Relaxed structures: P3121 Se(10-10) on Pnma BaCu2Se2(101)

3 cells of Se(10-10) on 1 of BaCu2Se2(101), with [1-210] along [010]; the film is strained by −3.2% and −4.9% in the plane and +5.6% along its normal. The learned potential PET-MAD placed the film on the substrate, for up to three pairs of terminations. DFT then relaxed up to 6 Å on each side of the interface, with the rest of the substrate held and the rest of the film rigid, and the same atoms of each slab alone.

The interface (Ba16Cu32Se86), relaxed in r2SCAN+rVV10:
134
Lattice="4.1754 0 0 0 14.3544 0 0 0 64.8" pbc="T T F"
Se 1.056 13.935 6.764
Se 3.129 6.117 7.076
Cu 3.143 0.477 7.466
Ba 1.041 3.623 7.627
Cu 3.129 8.216 8.191
Cu 1.04 6.743 8.289
Ba 3.129 11.834 8.632
Se 1.045 9.258 9.009
Cu 1.048 0.374 9.07
Se 3.131 1.86 9.484
Se 1.043 5.265 10.319
Cu 3.131 4.032 10.555
Se 1.043 13.001 10.811
Cu 1.044 10.412 11.208
Ba 3.129 7.47 11.269
Ba 1.044 1.601 12.13
Cu 3.131 12.97 12.074
Se 3.131 10.409 12.528
Cu 1.044 5.1 12.858
Se 3.131 3.861 13.085
Se 1.044 7.348 13.873
Se 3.131 14.252 14.182
Cu 3.131 8.717 14.372
Ba 1.044 11.634 14.656
Cu 3.131 2.238 14.99
Cu 1.044 0.56 15.48
Ba 3.131 5.519 15.814
Cu 1.044 8.435 16.097
Se 1.044 2.9 16.288
Se 3.131 9.804 16.596
Se 1.044 13.291 17.384
Cu 3.131 12.053 17.611
Se 1.044 6.743 17.941
Ba 3.131 1.198 18.34
Cu 1.044 4.182 18.395
Cu 3.131 6.669 19.198
Ba 1.044 9.654 19.253
Se 3.131 4.108 19.652
Cu 1.044 13.153 19.982
Se 3.131 11.915 20.209
Se 1.044 1.047 20.997
Se 3.131 7.951 21.306
Cu 3.131 2.416 21.496
Ba 1.044 5.332 21.779
Cu 3.131 10.291 22.113
Cu 1.044 8.613 22.604
Ba 3.131 13.572 22.937
Cu 1.044 2.134 23.221
Se 1.044 10.953 23.411
Se 3.131 3.503 23.72
Se 1.044 6.99 24.508
Cu 3.131 5.751 24.735
Se 1.044 0.442 25.065
Ba 3.131 9.251 25.464
Cu 1.044 12.235 25.519
Cu 3.131 0.368 26.321
Ba 1.044 3.352 26.377
Se 3.131 12.161 26.776
Cu 1.044 6.851 27.105
Se 3.131 5.613 27.333
Se 1.044 9.1 28.121
Se 3.131 1.65 28.429
Cu 3.131 10.469 28.619
Ba 1.044 13.385 28.903
Cu 3.13 3.986 29.235
Cu 1.048 2.307 29.666
Ba 3.1 7.244 30.116
Cu 1.023 10.172 30.389
Se 1.043 4.614 30.518
Se 3.122 11.57 30.874
Se 1.079 0.682 31.508
Cu 3.168 13.84 31.831
Se 0.923 8.661 32.348
Ba 3.171 2.784 32.54
Cu 1.156 5.562 32.773
Cu 2.97 7.851 33.31
Ba 1.086 11.693 33.502
Se 3.229 5.564 33.907
Se 3.23 14.112 34.31
Cu 1.136 0.593 35.098
Se 1.784 7.656 35.607
Se 2.158 2.677 36.133
Se 0.295 9.243 36.734
Se 2.469 12.138 36.714
Se 0.787 4.457 37.036
Se 2.193 6.239 37.537
Se 1.038 13.954 37.461
Se 2.474 1.328 38.161
Se 1.719 10.423 38.205
Se 0.212 3.064 40.327
Se 0.116 7.84 40.326
Se 0.119 12.574 40.279
Se 2.873 4.683 41.179
Se 2.859 14.244 41.176
Se 2.846 9.442 41.307
Se 0.179 1.504 42.109
Se 0.179 6.289 42.109
Se 0.179 11.073 42.109
Se 2.263 3.077 44.277
Se 2.263 7.862 44.277
Se 2.263 12.646 44.277
Se 0.76 4.681 45.17
Se 0.76 9.465 45.17
Se 0.76 14.25 45.17
Se 2.267 1.504 46.053
Se 2.267 6.289 46.053
Se 2.267 11.073 46.053
Se 0.176 3.077 48.221
Se 0.176 7.862 48.221
Se 0.176 12.646 48.221
Se 2.848 4.681 49.114
Se 2.848 9.465 49.114
Se 2.848 14.25 49.114
Se 0.179 1.504 49.997
Se 0.179 6.289 49.997
Se 0.179 11.073 49.997
Se 2.263 3.077 52.165
Se 2.263 7.862 52.165
Se 2.263 12.646 52.165
Se 0.76 4.681 53.058
Se 0.76 9.465 53.058
Se 0.76 14.25 53.058
Se 2.231 1.522 53.943
Se 2.231 6.307 53.943
Se 2.231 11.092 53.943
Se 0.119 3.297 56.243
Se 0.119 8.082 56.243
Se 0.119 12.867 56.243
Se 2.83 0.111 57.185
Se 2.83 4.896 57.185
Se 2.83 9.681 57.185
Se 0.119 1.743 58.017
Se 0.119 6.528 58.017
Se 0.119 11.312 58.017

The strained slab of P3121 Se(10-10) alone (Se54), relaxed in r2SCAN+rVV10:
54
Lattice="4.1754 0 0 0 14.3544 0 0 0 35.84" pbc="T T F"
Se 2.204 2.814 7.039
Se 2.203 7.599 7.047
Se 2.214 12.379 7.054
Se 0.739 4.445 7.914
Se 0.738 9.231 7.922
Se 0.749 14.015 7.921
Se 2.223 1.288 8.828
Se 2.212 6.067 8.832
Se 2.214 10.849 8.841
Se 0.134 3.045 11.102
Se 0.131 7.83 11.102
Se 0.132 12.615 11.101
Se 2.83 4.668 12.009
Se 2.829 9.453 12.011
Se 2.829 14.239 12.008
Se 0.151 1.507 12.899
Se 0.151 6.292 12.899
Se 0.151 11.077 12.899
Se 2.236 3.08 15.067
Se 2.236 7.865 15.067
Se 2.236 12.65 15.067
Se 0.732 4.684 15.96
Se 0.732 9.469 15.96
Se 0.732 14.254 15.96
Se 2.239 1.507 16.843
Se 2.239 6.292 16.843
Se 2.239 11.077 16.843
Se 0.148 3.08 19.011
Se 0.148 7.865 19.011
Se 0.148 12.65 19.011
Se 2.82 4.684 19.904
Se 2.82 9.469 19.904
Se 2.82 14.254 19.904
Se 0.151 1.507 20.787
Se 0.151 6.292 20.787
Se 0.151 11.077 20.787
Se 2.236 3.08 22.955
Se 2.236 7.865 22.955
Se 2.236 12.65 22.955
Se 0.732 4.684 23.848
Se 0.732 9.469 23.848
Se 0.732 14.254 23.848
Se 2.203 1.526 24.733
Se 2.203 6.31 24.733
Se 2.203 11.095 24.733
Se 0.091 3.301 27.033
Se 0.091 8.086 27.033
Se 0.091 12.871 27.033
Se 2.802 0.114 27.975
Se 2.802 4.899 27.975
Se 2.802 9.684 27.975
Se 0.091 1.746 28.807
Se 0.091 6.531 28.807
Se 0.091 11.316 28.807

The interface (Ba16Cu32Se86), relaxed in r2SCAN+rVV10:
134
Lattice="4.1754 0 0 0 14.3544 0 0 0 64.8" pbc="T T F"
Se 1.04 11.681 6.626
Se 1.054 5.332 6.96
Cu 3.125 10.805 7.368
Ba 3.13 13.867 7.817
Cu 1.041 3.328 8.115
Cu 3.14 5.089 8.161
Ba 1.041 7.904 8.694
Se 3.129 2.401 8.961
Cu 1.042 11.436 9.187
Se 3.131 10.132 9.66
Se 1.045 13.659 10.366
Se 3.131 6.225 10.613
Cu 3.135 0.751 10.841
Ba 1.043 3.608 11.207
Cu 3.13 8.49 11.58
Cu 1.044 6.862 11.985
Ba 3.131 11.82 12.319
Cu 1.044 0.382 12.602
Se 1.044 9.201 12.793
Se 3.131 1.751 13.101
Se 1.044 5.238 13.889
Cu 3.131 4 14.117
Se 1.044 13.045 14.446
Ba 3.131 7.499 14.845
Cu 1.044 10.483 14.901
Cu 3.131 12.97 15.703
Ba 1.044 1.601 15.758
Se 3.131 10.409 16.157
Cu 1.044 5.1 16.487
Se 3.131 3.861 16.714
Se 1.044 7.348 17.502
Se 3.131 14.252 17.811
Cu 3.131 8.717 18.001
Ba 1.044 11.634 18.285
Cu 3.131 2.238 18.619
Cu 1.044 0.56 19.109
Ba 3.131 5.519 19.442
Cu 1.044 8.435 19.726
Se 1.044 2.9 19.916
Se 3.131 9.804 20.225
Se 1.044 13.291 21.013
Cu 3.131 12.053 21.24
Se 1.044 6.743 21.57
Ba 3.131 1.198 21.969
Cu 1.044 4.182 22.024
Cu 3.131 6.669 22.826
Ba 1.044 9.654 22.882
Se 3.131 4.108 23.281
Cu 1.044 13.153 23.611
Se 3.131 11.915 23.838
Se 1.044 1.047 24.626
Se 3.131 7.951 24.934
Cu 3.131 2.416 25.125
Ba 1.044 5.332 25.408
Cu 3.131 10.291 25.742
Cu 1.044 8.613 26.232
Ba 3.131 13.572 26.566
Cu 1.044 2.134 26.85
Se 1.044 10.953 27.04
Se 3.131 3.503 27.349
Se 1.044 6.99 28.137
Cu 3.131 5.751 28.364
Se 1.044 0.442 28.693
Ba 3.131 9.251 29.092
Cu 1.044 12.235 29.148
Cu 3.133 0.371 29.969
Ba 1.029 3.401 29.956
Se 3.139 12.134 30.381
Cu 1.026 6.865 30.767
Se 3.111 5.646 30.894
Se 1.033 9.013 31.906
Se 3.127 1.55 32.127
Cu 3.108 10.408 32.232
Ba 1.091 13.394 32.518
Cu 3.07 4.006 32.801
Cu 1.027 2.515 32.958
Ba 3.124 7.081 33.765
Se 0.954 4.6 33.996
Cu 1.129 10.384 34.045
Se 3.256 11.644 34.292
Se 2.054 9.322 35.996
Se 2.705 14.163 36.334
Se 2.883 4.842 36.846
Se 0.637 7.732 37.134
Se 1.373 3.047 37.314
Se 1.207 12.57 37.294
Se 2.531 10.795 37.943
Se 2.766 1.357 38.156
Se 2.147 6.413 38.43
Se 0.403 4.337 40.428
Se 0.524 13.906 40.443
Se 0.431 9.092 40.478
Se 3.204 12.264 41.283
Se 3.152 2.695 41.373
Se 3.155 7.491 41.464
Se 0.491 1.077 42.25
Se 0.491 5.862 42.25
Se 0.491 10.647 42.25
Se 2.576 4.289 44.418
Se 2.576 9.074 44.418
Se 2.576 13.859 44.418
Se 1.073 2.686 45.311
Se 1.073 7.47 45.311
Se 1.073 12.255 45.311
Se 2.579 1.077 46.194
Se 2.579 5.862 46.194
Se 2.579 10.647 46.194
Se 0.488 4.289 48.362
Se 0.488 9.074 48.362
Se 0.488 13.859 48.362
Se 3.161 2.686 49.255
Se 3.161 7.47 49.255
Se 3.161 12.255 49.255
Se 0.491 1.077 50.138
Se 0.491 5.862 50.138
Se 0.491 10.647 50.138
Se 2.576 4.289 52.306
Se 2.576 9.074 52.306
Se 2.576 13.859 52.306
Se 1.073 2.686 53.199
Se 1.073 7.47 53.199
Se 1.073 12.255 53.199
Se 2.543 1.059 54.084
Se 2.543 5.844 54.084
Se 2.543 10.629 54.084
Se 0.432 4.069 56.384
Se 0.432 8.853 56.384
Se 0.432 13.638 56.384
Se 3.143 2.47 57.326
Se 3.143 7.255 57.326
Se 3.143 12.04 57.326
Se 0.432 0.838 58.158
Se 0.432 5.623 58.158
Se 0.432 10.408 58.158

The interface (Ba16Cu32Se86), relaxed in r2SCAN+rVV10:
134
Lattice="4.1754 0 0 0 14.3544 0 0 0 67.2" pbc="T T F"
Se 1.048 4.596 7.318
Cu 3.134 5.086 8.18
Ba 1.041 7.758 8.292
Se 3.13 10.173 8.924
Cu 1.043 11.342 9.152
Se 1.047 13.693 9.787
Se 3.133 6.285 10.332
Cu 3.135 0.284 10.507
Ba 1.044 3.599 10.516
Cu 3.128 8.693 10.948
Cu 1.044 6.883 11.555
Ba 3.13 11.788 11.848
Cu 1.043 0.345 12.091
Se 1.043 9.238 12.272
Se 3.132 1.825 12.424
Se 1.044 5.238 13.358
Cu 3.131 4 13.585
Se 1.044 13.045 13.915
Ba 3.131 7.499 14.313
Cu 1.044 10.483 14.369
Ba 1.044 1.601 15.227
Cu 3.131 12.97 15.171
Se 3.131 10.409 15.626
Cu 1.044 5.1 15.955
Se 3.131 3.861 16.183
Se 1.044 7.348 16.971
Se 3.131 14.252 17.279
Cu 3.131 8.717 17.469
Ba 1.044 11.634 17.753
Cu 3.131 2.238 18.087
Cu 1.044 0.56 18.577
Ba 3.131 5.519 18.911
Cu 1.044 8.435 19.194
Se 1.044 2.9 19.385
Se 3.131 9.804 19.693
Se 1.044 13.291 20.481
Cu 3.131 12.053 20.708
Se 1.044 6.743 21.038
Ba 3.131 1.198 21.437
Cu 1.044 4.182 21.492
Cu 3.131 6.669 22.295
Ba 1.044 9.654 22.35
Se 3.131 4.108 22.749
Cu 1.044 13.153 23.079
Se 3.131 11.915 23.306
Se 1.044 1.047 24.094
Se 3.131 7.951 24.403
Cu 3.131 2.416 24.593
Ba 1.044 5.332 24.876
Cu 3.131 10.291 25.21
Cu 1.044 8.613 25.701
Ba 3.131 13.572 26.034
Cu 1.044 2.134 26.318
Se 1.044 10.953 26.508
Se 3.131 3.503 26.817
Se 1.044 6.99 27.605
Cu 3.131 5.751 27.832
Se 1.044 0.442 28.162
Ba 3.131 9.251 28.561
Cu 1.044 12.235 28.616
Cu 3.131 0.368 29.418
Ba 1.044 3.352 29.474
Se 3.131 12.161 29.873
Cu 1.044 6.851 30.202
Se 3.131 5.613 30.43
Se 1.035 9.056 31.321
Se 3.166 1.615 31.506
Cu 3.137 10.546 31.722
Ba 1.062 13.424 32.016
Cu 3.099 3.962 32.287
Cu 1.1 2.222 32.833
Ba 3.093 7.287 33.188
Cu 1.059 10.538 33.294
Se 0.99 4.579 33.482
Se 3.151 11.422 34.059
Se 1.162 0.684 34.788
Cu 3.247 13.746 35.016
Ba 3.141 3.05 35.627
Cu 0.761 5.825 35.593
Se 2.829 6.475 36.284
Se 0.237 12.835 37.062
Se 1.054 3.595 38.2
Se 1.13 8.478 38.446
Se 3.011 11.39 38.386
Se 3.832 1.731 38.82
Se 1.02 14.166 38.917
Se 3.901 6.757 39.343
Se 0.362 10.274 39.795
Se 1.135 5.133 40.18
Se 3.09 3.308 42.133
Se 3.051 8.156 42.084
Se 3.026 12.915 42.104
Se 1.578 1.695 42.994
Se 1.588 6.511 42.988
Se 1.576 11.293 43.036
Se 3.075 0.096 43.901
Se 3.075 4.881 43.901
Se 3.075 9.665 43.901
Se 0.985 3.308 46.07
Se 0.985 8.093 46.07
Se 0.985 12.877 46.07
Se 3.657 1.704 46.963
Se 3.657 6.489 46.963
Se 3.657 11.274 46.963
Se 0.988 0.096 47.846
Se 0.988 4.881 47.846
Se 0.988 9.665 47.846
Se 3.072 3.308 50.014
Se 3.072 8.093 50.014
Se 3.072 12.877 50.014
Se 1.569 1.704 50.907
Se 1.569 6.489 50.907
Se 1.569 11.274 50.907
Se 3.075 0.096 51.79
Se 3.075 4.881 51.79
Se 3.075 9.665 51.79
Se 0.985 3.308 53.958
Se 0.985 8.093 53.958
Se 0.985 12.877 53.958
Se 3.657 1.704 54.851
Se 3.657 6.489 54.851
Se 3.657 11.274 54.851
Se 0.952 0.078 55.736
Se 0.952 4.862 55.736
Se 0.952 9.647 55.736
Se 3.016 3.087 58.036
Se 3.016 7.872 58.036
Se 3.016 12.657 58.036
Se 1.551 1.489 58.978
Se 1.551 6.274 58.978
Se 1.551 11.059 58.978
Se 3.016 4.642 59.809
Se 3.016 9.427 59.809
Se 3.016 14.211 59.809
